Relaxed point defects in Sn4TeS3 (Pm)

Each is one defect in a periodic cell, named by the atoms that it adds and removes. Nearby atoms may have rearranged, and its site needn't be the most stable one. Unless it was free, the lattice is the bulk crystal's, which may come from another functional.

S in place of one Sn atom (S19Sn23Te6, charge +2), relaxed in r2SCAN+rVV10:
48
Lattice="0.0362 -4.0649 -9.3289 0 -12.1947 0 -11.2773 0 -4.6761" pbc="T T T"
S -9.284 -6.065 -11.772
S -9.274 -14.194 -11.746
S -9.26 -10.143 -11.75
Sn -6.844 -14.188 -10.99
Sn -6.808 -10.158 -10.958
Sn -6.834 -6.05 -10.987
S -1.963 -14.163 -10.109
Sn -1.344 -6.033 -9.644
Sn -1.297 -10.134 -9.526
S -3.885 -14.196 -9.348
S -7.191 -12.164 -9.277
S -7.23 -8.108 -9.335
S -3.925 -6.089 -9.317
S -7.262 -4.012 -9.333
S -3.893 -10.198 -9.245
Sn -9.771 -12.167 -8.761
Sn -9.79 -8.142 -8.735
Sn -9.836 -4.058 -8.739
Sn -4.381 -8.151 -7.647
Sn -4.312 -4.191 -7.597
Sn -4.275 -12.126 -7.542
S -9.432 -10.153 -7.052
S -9.428 -6.082 -7.072
S -9.462 -2.015 -7.07
Te -1.474 -8.143 -7.043
Te -1.389 -4.088 -6.977
Te -1.407 -12.282 -6.873
Sn -6.903 -10.125 -6.568
Sn -6.912 -1.992 -6.596
Sn -6.907 -6.023 -6.527
S -3.962 -10.189 -4.868
Sn -1.287 -10.134 -4.93
Sn -1.466 -6.115 -4.939
Sn -1.656 -2.107 -4.862
S -7.166 -12.145 -4.841
S -7.179 -8.084 -4.83
S -4.076 -6.081 -4.838
S -7.195 -4.008 -4.814
S -4.187 -2.123 -4.823
Sn -9.699 -12.155 -4.12
Sn -9.731 -8.111 -4.088
Sn -9.699 -4.049 -4.102
Sn -4.72 -12.204 -3.278
Sn -4.768 -8.184 -3.329
Sn -4.719 -4.121 -3.153
Te -1.667 -12.43 -2.665
Te -1.672 -8.184 -2.281
Te -1.705 -4.15 -2.3

S in place of one Sn atom (S19Sn23Te6, charge +1, atomic moments summing to 0.6 μB), relaxed in r2SCAN+rVV10:
48
Lattice="0.0362 -4.0649 -9.3289 0 -12.1947 0 -11.2773 0 -4.6761" pbc="T T T"
S -9.315 -10.161 -11.778
S -9.326 -6.077 -11.78
S -9.312 -14.198 -11.733
Sn -6.838 -14.198 -11.018
Sn -6.841 -10.171 -11.023
Sn -6.861 -6.05 -11.019
S -2.161 -14.184 -10.081
Sn -1.295 -10.185 -9.655
Sn -1.328 -6.006 -9.627
S -7.213 -8.119 -9.374
S -7.209 -12.167 -9.316
S -3.891 -10.232 -9.298
S -3.92 -6.063 -9.315
S -7.275 -4.025 -9.348
S -4.027 -14.252 -9.228
Sn -9.771 -12.183 -8.763
Sn -9.774 -8.162 -8.755
Sn -9.838 -4.075 -8.738
Sn -4.392 -8.161 -7.71
Sn -4.338 -12.106 -7.523
Sn -4.323 -4.196 -7.536
S -9.394 -10.16 -7.07
S -9.411 -6.101 -7.075
S -9.447 -2.022 -7.065
Te -1.468 -12.319 -6.985
Te -1.502 -8.119 -7.041
Te -1.427 -4.05 -6.959
Sn -6.878 -10.132 -6.498
Sn -6.895 -6.056 -6.485
Sn -6.91 -1.999 -6.522
Sn -1.206 -10.178 -5.04
S -3.901 -10.209 -4.854
Sn -1.5 -6.099 -4.869
S -7.197 -12.152 -4.793
S -7.163 -8.099 -4.765
S -4.097 -6.087 -4.804
S -7.208 -4.021 -4.781
S -4.086 -2.086 -4.789
Sn -1.506 -2.032 -4.826
Sn -9.753 -12.153 -4.102
Sn -9.75 -8.152 -4.116
Sn -9.755 -4.058 -4.118
Sn -4.595 -8.2 -3.276
Sn -4.611 -12.199 -3.236
Sn -4.677 -4.098 -3.144
Te -1.65 -12.278 -2.526
Te -1.574 -8.097 -2.516
Te -1.716 -4.078 -2.322

Te in place of one Sn atom (S18Sn23Te7, charge +2), relaxed in r2SCAN+rVV10:
48
Lattice="0.0362 -4.0649 -9.3289 0 -12.1947 0 -11.2773 0 -4.6761" pbc="T T T"
S -9.369 -10.154 -11.752
S -9.396 -6.082 -11.753
S -9.382 -14.206 -11.744
Sn -6.91 -14.206 -11.079
Sn -6.871 -10.149 -11.074
Sn -6.898 -6.068 -11.083
Te -1.566 -14.16 -9.865
Sn -1.32 -6.103 -9.578
Sn -1.305 -10.089 -9.544
S -3.955 -14.267 -9.41
S -7.201 -12.176 -9.378
S -3.934 -10.173 -9.377
S -7.215 -8.114 -9.409
S -3.945 -6.132 -9.372
S -7.252 -4.023 -9.398
Sn -9.75 -12.201 -8.763
Sn -9.75 -8.15 -8.757
Sn -9.797 -4.067 -8.747
Sn -4.515 -8.166 -7.759
Sn -4.472 -12.132 -7.719
Sn -4.453 -4.207 -7.694
S -9.387 -10.161 -7.07
S -9.379 -6.101 -7.084
S -9.415 -2.028 -7.074
Te -1.562 -12.223 -7.04
Te -1.599 -8.138 -7.006
Te -1.547 -4.08 -7.024
Sn -6.891 -10.146 -6.419
Sn -6.885 -6.054 -6.412
Sn -6.898 -2.014 -6.436
Sn -1.331 -10.15 -4.988
Sn -1.385 -6.057 -4.966
Sn -1.412 -2.029 -4.963
S -3.964 -10.21 -4.771
S -4.013 -6.097 -4.765
S -7.233 -12.167 -4.724
S -7.206 -8.096 -4.726
S -7.247 -4.03 -4.725
S -4.011 -2.075 -4.749
Sn -9.788 -12.193 -4.091
Sn -9.775 -8.109 -4.097
Sn -9.785 -4.064 -4.101
Sn -4.595 -12.238 -3.163
Sn -4.613 -8.173 -3.213
Sn -4.543 -4.101 -3.098
Te -1.6 -12.299 -2.443
Te -1.577 -8.05 -2.43
Te -1.626 -4.099 -2.36

Sn in place of one S atom (S17Sn25Te6, charge -2), loosely relaxed in r2SCAN+rVV10:
48
Lattice="0.0362 -4.0649 -9.3289 0 -12.1947 0 -11.2773 0 -4.6761" pbc="T T T"
Sn -9.958 -4.096 -13.388
Sn -10.021 -12.218 -13.333
Sn -9.932 -8.145 -13.312
S -9.628 -14.261 -11.657
S -9.492 -6.115 -11.659
S -9.537 -10.06 -11.578
Sn -7.012 -14.133 -11.461
Sn -6.929 -10.128 -11.384
Sn -6.884 -6.06 -11.324
Sn -3.942 -14.268 -9.711
Sn -1.072 -14.241 -9.652
S -7.235 -12.153 -9.665
S -7.109 -8.087 -9.57
S -7.227 -4.014 -9.639
S -4.012 -10.152 -9.494
Sn -1.315 -10.2 -9.546
S -4.012 -6.187 -9.503
Sn -1.331 -6.072 -9.55
Sn -9.694 -12.186 -8.845
Sn -9.597 -8.123 -8.845
Sn -9.687 -4.076 -8.806
Sn -4.841 -12.191 -7.969
Sn -4.909 -4.148 -8.013
Sn -4.683 -8.176 -7.936
S -9.154 -10.182 -7.203
S -9.148 -6.052 -7.156
S -9.209 -2.01 -7.177
Te -1.944 -4.113 -7.064
Te -1.918 -12.179 -6.999
Te -1.767 -8.138 -7.009
Sn -6.725 -10.144 -6.19
Sn -6.732 -6.055 -6.162
Sn -6.785 -2.006 -6.24
Sn -1.349 -2.047 -5.08
Sn -1.288 -10.146 -5.011
Sn -1.279 -6.018 -5.003
S -7.393 -12.178 -4.585
S -3.928 -10.186 -4.597
S -3.832 -6.1 -4.579
S -7.343 -4.009 -4.553
S -3.913 -2.098 -4.611
S -7.483 -8.142 -4.401
Sn -4.284 -4.106 -2.96
Sn -4.344 -12.16 -2.903
Sn -4.315 -8.24 -2.886
Te -1.435 -12.281 -2.383
Te -1.41 -8.123 -2.38
Te -1.432 -4.101 -2.282

Sn in place of one S atom (S17Sn25Te6, charge -1, atomic moments summing to 0.6 μB), loosely relaxed in r2SCAN+rVV10:
48
Lattice="0.0362 -4.0649 -9.3289 0 -12.1947 0 -11.2773 0 -4.6761" pbc="T T T"
Sn -9.897 -4.107 -13.402
Sn -9.959 -12.206 -13.332
Sn -9.937 -8.125 -13.333
S -9.619 -14.269 -11.676
S -9.505 -6.089 -11.67
S -9.58 -10.075 -11.613
Sn -7.027 -14.143 -11.45
Sn -6.972 -10.107 -11.393
Sn -6.905 -6.061 -11.315
Sn -1.042 -14.243 -9.719
S -7.246 -12.136 -9.677
Sn -3.919 -14.276 -9.608
S -7.136 -8.078 -9.58
S -7.231 -4.017 -9.62
Sn -1.299 -10.205 -9.547
S -3.998 -10.141 -9.538
S -4.016 -6.184 -9.526
Sn -1.323 -6.077 -9.547
Sn -9.694 -12.174 -8.81
Sn -9.612 -8.115 -8.809
Sn -9.693 -4.072 -8.777
Sn -4.931 -12.127 -8.025
Sn -4.689 -8.173 -7.964
Sn -4.949 -4.205 -8.014
S -9.137 -10.172 -7.171
S -9.204 -2.001 -7.152
S -9.169 -6.059 -7.125
Te -1.963 -4.11 -7.057
Te -1.989 -12.208 -7.043
Te -1.799 -8.132 -7.021
Sn -6.708 -10.13 -6.155
Sn -6.781 -2.013 -6.229
Sn -6.752 -6.075 -6.141
Sn -1.325 -10.167 -5.068
Sn -1.332 -2.035 -5.105
Sn -1.293 -6.021 -5.026
S -7.323 -12.176 -4.551
S -3.928 -10.192 -4.585
S -3.88 -6.139 -4.568
S -3.913 -2.066 -4.582
S -7.352 -4.009 -4.548
S -7.431 -8.146 -4.354
Sn -4.259 -12.207 -2.909
Sn -4.25 -8.201 -2.889
Sn -4.305 -4.112 -2.934
Te -1.377 -12.297 -2.4
Te -1.37 -8.13 -2.406
Te -1.455 -4.1 -2.292

Sn in place of one Te atom (S18Sn25Te5, charge -2), relaxed in r2SCAN+rVV10:
48
Lattice="0.0362 -4.0649 -9.3289 0 -12.1947 0 -11.2773 0 -4.6761" pbc="T T T"
Sn -9.852 -12.22 -13.381
Sn -9.825 -8.101 -13.415
S -9.323 -14.244 -11.745
S -9.378 -10.134 -11.719
S -9.324 -6.071 -11.745
Sn -6.784 -6.039 -11.054
Sn -6.801 -14.206 -11.023
Sn -6.885 -10.152 -10.995
Sn -1.195 -14.291 -9.837
Sn -1.233 -5.974 -9.762
Sn -1.286 -10.155 -9.639
S -3.889 -14.251 -9.391
S -3.912 -6.147 -9.381
S -7.232 -4.043 -9.364
S -7.266 -12.122 -9.279
S -3.914 -10.216 -9.344
S -7.266 -8.117 -9.332
Sn -9.862 -8.127 -8.813
Sn -9.843 -4.069 -8.799
Sn -9.943 -12.199 -8.741
Sn -4.412 -4.114 -7.784
Sn -4.425 -12.271 -7.743
Sn -4.427 -8.164 -7.732
S -9.504 -10.117 -7.1
S -9.456 -6.076 -7.109
Te -1.565 -4.057 -7.075
S -9.44 -2.062 -7.111
Te -1.549 -12.25 -6.985
Te -1.586 -8.186 -7.021
Sn -6.969 -10.145 -6.528
Sn -6.936 -6.075 -6.465
Sn -6.911 -2.006 -6.475
Sn -1.307 -6.073 -5.03
Sn -1.337 -10.232 -4.88
S -7.321 -12.169 -4.835
S -3.993 -10.18 -4.753
S -7.303 -8.108 -4.794
S -3.968 -6.107 -4.786
S -7.289 -4.033 -4.768
Sn -1.386 -1.972 -4.833
S -4.03 -2.071 -4.713
Sn -9.838 -0.007 -4.097
Sn -4.545 -8.155 -3.185
Sn -4.532 -4.117 -3.131
Sn -4.424 -12.201 -3.022
Sn -1.628 -12.222 -2.499
Te -1.675 -8.092 -2.4
Te -1.654 -4.116 -2.349

Sn in place of one Te atom (S18Sn25Te5, charge -1, atomic moments summing to 0.6 μB), relaxed in r2SCAN+rVV10:
48
Lattice="0.0362 -4.0649 -9.3289 0 -12.1947 0 -11.2773 0 -4.6761" pbc="T T T"
Sn -9.816 -12.201 -13.372
Sn -9.828 -8.114 -13.381
Sn -9.806 -4.06 -13.395
S -9.326 -14.221 -11.706
S -9.343 -10.147 -11.686
S -9.339 -6.071 -11.723
Sn -6.811 -14.238 -11.043
Sn -6.838 -10.129 -11.015
Sn -6.818 -6.061 -11.039
Sn -1.22 -14.261 -9.799
Sn -1.19 -6.02 -9.784
Sn -1.294 -10.146 -9.662
S -3.875 -14.259 -9.358
S -3.846 -6.126 -9.373
S -7.24 -4.048 -9.359
S -7.216 -12.18 -9.349
S -3.916 -10.203 -9.34
S -7.233 -8.096 -9.331
Sn -9.788 -12.218 -8.839
Sn -9.838 -8.137 -8.812
Sn -9.842 -4.079 -8.8
Sn -4.394 -12.263 -7.724
Sn -4.399 -8.148 -7.74
Sn -4.365 -4.118 -7.749
S -9.477 -10.163 -7.143
S -9.463 -6.092 -7.114
S -9.458 -2.025 -7.126
Te -1.539 -12.239 -7.002
Te -1.543 -8.206 -6.983
Te -1.531 -4.042 -7.004
Sn -6.95 -10.127 -6.501
Sn -6.944 -6.066 -6.476
Sn -6.928 -2.01 -6.472
Sn -1.295 -6.086 -4.992
Sn -1.434 -10.258 -4.858
S -7.304 -12.153 -4.797
S -4.059 -10.162 -4.794
S -7.294 -8.104 -4.785
S -3.961 -6.116 -4.781
S -7.299 -4.027 -4.768
S -4.055 -2.074 -4.776
Sn -1.42 -1.934 -4.825
Sn -4.573 -12.219 -3.17
Sn -4.572 -8.142 -3.173
Sn -4.552 -4.116 -3.16
Sn -1.786 -12.2 -2.448
Te -1.698 -8.103 -2.388
Te -1.671 -4.114 -2.378
